Relaxed crystal structures

InCr3Se6 (R-3), relaxed in r2SCAN:
{"group": "R-3", "cell": {"a": 6.527, "c": 17.988}, "sites": [["In", "3a", 0, 0, 0], ["Cr", "3b", 0, 0, 0.5], ["Cr", "6c", 0, 0, 0.3245], ["Se", "18f", 0.0104, 0.314, 0.4133]]}

MnCr2Se4 (C2/m), relaxed in r2SCAN:
{"group": "I2/m", "cell": {"a": 6.41, "b": 3.697, "c": 12.965, "beta": 107.44}, "sites": [["Mn", "2a", 0, 0, 0], ["Cr", "4i", 0.4999, 0, 0.2473], ["Se", "4i", 0.7749, 0, 0.1398], ["Se", "4i", 0.7499, 0, 0.6317]]}

MnScCrSe4 (P2/m), relaxed in r2SCAN:
{"group": "P2/m", "cell": {"a": 6.406, "b": 3.779, "c": 6.49, "beta": 107.75}, "sites": [["Mn", "1a", 0, 0, 0], ["Cr", "1g", 0.5, 0, 0.5], ["Sc", "1f", 0, 0.5, 0.5], ["Se", "2m", 0.7503, 0, 0.2512], ["Se", "2n", 0.2698, 0.5, 0.2534]]}

Cd3CrSe4 (P-42m), relaxed in r2SCAN:
{"group": "P-42m", "cell": {"a": 6.298, "c": 5.561}, "sites": [["Cr", "1a", 0, 0, 0], ["Cd", "1d", 0.5, 0.5, 0], ["Cd", "2f", 0.5, 0, 0.5], ["Se", "4n", 0.2433, 0.2433, 0.2351]]}

ScCr3Se4S2 (P-1), relaxed in r2SCAN:
{"group": "P-1", "cell": {"a": 6.97, "b": 7.119, "c": 6.803, "alpha": 53.62, "beta": 54.7, "gamma": 53.44}, "sites": [["Sc", "1a", 0, 0, 0], ["Cr", "1h", 0.5, 0.5, 0.5], ["Cr", "2i", 0.3297, 0.3267, 0.3128], ["S", "2i", 0.4111, 0.7039, 0.1079], ["Se", "2i", 0.1022, 0.4102, 0.7371], ["Se", "2i", 0.7283, 0.0881, 0.4349]]}

ScCrSe2S (P-1), relaxed in r2SCAN:
{"group": "P-1", "cell": {"a": 6.991, "b": 7.092, "c": 6.824, "alpha": 54.38, "beta": 55.69, "gamma": 54.07}, "sites": [["Cr", "1a", 0, 0, 0], ["Cr", "1h", 0.5, 0.5, 0.5], ["Sc", "2i", 0.3251, 0.3251, 0.309], ["S", "2i", 0.383, 0.7334, 0.1165], ["Se", "2i", 0.1149, 0.3845, 0.7598], ["Se", "2i", 0.7544, 0.0994, 0.4051]]}

ScCr3Se4S2 (P-1), relaxed in HSE06:
{"group": "P-1", "cell": {"a": 6.978, "b": 7.127, "c": 6.814, "alpha": 53.63, "beta": 54.69, "gamma": 53.46}, "sites": [["Sc", "1a", 0, 0, 0], ["Cr", "1h", 0.5, 0.5, 0.5], ["Cr", "2i", 0.3294, 0.3265, 0.3125], ["S", "2i", 0.4092, 0.7021, 0.1099], ["Se", "2i", 0.1043, 0.4083, 0.7342], ["Se", "2i", 0.7262, 0.0908, 0.4324]]}

TlCrSe2 (P-3m1), relaxed in r2SCAN:
{"group": "P-3m1", "cell": {"a": 3.782, "c": 7.67}, "sites": [["Cr", "1a", 0, 0, 0], ["Tl", "1b", 0, 0, 0.5], ["Se", "2d", "1/3", "2/3", 0.1765]]}
